Relaxed surfaces of AgAl3As2Te2 (Fmm2)

Miller indices refer to the conventional cell with roughly a = 8.5 Å, b = 8.5 Å, c = 11.8 Å. A slab's termination, or an adsorbate's site, needn't be the most stable one. Unless it was free, the lattice is the bulk crystal's, which may come from another functional.

A (100) slab (3 Ag, 9 Al, 6 As and 6 Te atoms), relaxed in r2SCAN with the first 8 atoms held:
24
Lattice="7.2808 0 0 -2.5756 6.81 0 0 0 25.1999" pbc="T T F"
As 3.426 2.663 11.479
Al 3.318 0.223 11.582
Al 5.67 3.628 11.582
As -1.502 6.068 11.684
Al 7.266 0.01 13.721
Te -0.292 2.661 13.721
Ag 2.429 3.352 13.721
Te 2.113 6.142 13.721
As -1.494 6.063 6.749
As 3.293 2.755 7.301
Al 2.926 0.355 7.803
Al 5.409 3.948 7.803
Ag -2.191 6.544 9.213
Al 2.32 3.428 9.426
Te -0.241 2.64 9.488
Te 2.15 6.102 9.488
As -1.436 6.022 15.69
Al 3.356 0.188 15.915
Al 5.717 3.604 15.915
As 3.479 2.627 15.96
Ag 6.884 0.274 17.327
Al 1.887 3.726 17.309
Te -0.367 2.86 18.145
Te 1.9 6.142 18.145

A (010) slab (3 Ag, 9 Al, 6 As and 6 Te atoms), relaxed in r2SCAN:
24
Lattice="7.3614 0 0 -2.3871 6.9636 0 0 0 26.8161" pbc="T T F"
Te 6.204 1.059 6.84
Al 4.731 2.128 8.629
Al 0.178 0.108 8.823
As 2.492 0.943 9.162
As 5.079 4.611 9.179
Ag 2.747 3.507 9.597
Te 5.976 1.212 11.047
Al 3.349 0.457 11.342
Al 5.831 3.941 11.347
Te 1.053 4.721 11.373
Ag 0.114 0.138 13.408
As 2.38 1.294 13.408
Al 2.452 3.721 13.408
As 4.72 4.586 13.408
Te 1.053 4.721 15.444
Al 3.349 0.457 15.474
Al 5.831 3.941 15.469
Te 5.976 1.212 15.769
Ag 2.747 3.507 17.219
As 5.079 4.611 17.637
As 2.492 0.943 17.654
Al 0.178 0.108 17.994
Al 4.731 2.128 18.187
Te 6.204 1.059 19.977

A (112) slab (5 Ag, 15 Al, 10 As and 10 Te atoms), relaxed in r2SCAN with the first 8 atoms held:
40
Lattice="5.9529 0 0 -0.3964 16.8854 0 0 0 23.1848" pbc="T T F"
Al -0.099 8.193 11.421
Al -0.297 16.636 11.421
Te 4.546 1.981 11.494
Te 4.284 10.377 11.541
As 4.143 14.717 11.512
As 4.489 6.174 11.613
Al 0 4.237 11.685
Ag -0.198 12.759 11.764
Te 4.544 6.269 6.724
As 4 2.147 7.104
Te 4.135 14.551 7.227
As 4.099 10.268 7.341
Ag 5.616 0.368 7.891
Al 5.225 4.008 7.868
Al 5.418 8.342 8.015
Al 5.141 12.326 8.01
Al 2.958 1.826 9.238
Ag 3.329 6.341 9.282
Te 1.428 4.128 9.419
Al 2.72 10.209 9.363
Te 1.361 12.527 9.431
As 1.362 8.197 9.464
Al 2.788 14.877 9.467
As 1.186 16.708 9.468
Al 2.728 14.593 13.501
As 1.541 4.054 13.576
Al 2.953 6.083 13.575
Te 1.446 8.328 13.65
Te 1.241 16.848 13.609
As 1.493 12.524 13.66
Al 2.948 10.546 13.92
Ag 3.462 2.211 14.152
Al 5.474 12.439 14.974
Al 5.658 3.941 15.179
Al 5.595 0.23 15.285
Ag 5.218 8.51 15.357
Te 4.171 14.731 15.749
Te 4.19 6.002 15.888
As 4.176 10.731 15.953
As 4.773 2.091 16.419

A (113) slab (4 Ag, 12 Al, 8 As and 8 Te atoms), relaxed in r2SCAN with the first 12 atoms held:
32
Lattice="5.9529 0 0 2.6792 10.7483 0 0 0 26.9773" pbc="T T F"
Te 4.546 1.154 11.451
Al 5.953 3.328 12.081
As 4.489 5.241 12.391
Al 5.854 7.259 12.599
Te 4.284 9.377 13.146
Ag 3.076 0.92 13.831
As 1.464 2.89 13.969
Al 2.976 4.789 14.257
Te 7.424 6.962 14.767
Al 2.877 9.137 15.397
As 4.687 0.301 15.706
Al 6.052 2.319 15.915
As 3.988 2.148 7.143
Te 4.499 6.227 7.629
Ag 5.752 0.501 7.756
Al 5.231 3.807 8.29
As 4.279 10.116 9.07
Al 3.02 1.393 9.22
Al 5.498 8.034 9.176
Te 1.44 3.623 9.834
Ag 3.269 5.869 10.174
As 7.336 7.713 10.668
Al 2.765 9.73 10.978
Te 4.532 4.536 16.413
As 4.412 8.665 17.223
Ag 6.214 6.723 17.436
Al 5.883 10.632 17.672
Te 1.508 2.047 18.178
Al 2.554 4.453 18.168
Al 2.534 8.245 18.766
As 1.682 6.134 19.528
Te 7.175 10.182 19.858
